Relaxed structures from a DFT study of the gas-phase oxygen transfer Pt(CH3)2 + N2O → PtO(CH3)2 + N2

They can include metastable forms and fragments. Learned potentials proposed many of the starting structures.

A free molecule (2 C, 6 H, 1 O and 1 Pt atoms, singlet), relaxed in ωB97X-D3(BJ):
10
pbc="F F F"
Pt -0.318 0.76 0.759
C 1.002 -0.742 0.799
H 1.344 -0.917 1.83
H 1.857 -0.385 0.193
H 0.592 -1.663 0.361
C -0.689 0.54 -1.195
H -0.945 -0.497 -1.451
H -1.488 1.229 -1.508
H 0.253 0.831 -1.697
O -1.608 0.845 1.909

A free molecule (2 C, 6 H, 1 O and 1 Pt atoms, triplet), relaxed in ωB97X-D3(BJ):
10
pbc="F F F"
Pt 0.798 0.694 0.127
C 0.059 -0.787 1.292
H 0.159 -1.759 0.785
H 0.656 -0.791 2.218
H -0.997 -0.592 1.536
C -0.53 0.378 -1.368
H -0.42 -0.64 -1.771
H -1.558 0.536 -1.007
H -0.3 1.113 -2.157
O 2.132 1.848 0.344
